Relaxed crystal structures

Ca2RuNbO6 (P21/c), relaxed in r2SCAN:
{"group": "P2_1/n", "cell": {"a": 5.436, "b": 5.607, "c": 7.72, "beta": 90.59}, "sites": [["Ca", "4e", 0.9844, 0.0545, 0.2515], ["Nb", "2c", 0.5, 0, 0.5], ["Ru", "2b", 0.5, 0, 0], ["O", "4e", 0.0928, 0.4732, 0.2489], ["O", "4e", 0.7041, 0.2974, 0.0461], ["O", "4e", 0.6961, 0.2869, 0.4508]]}
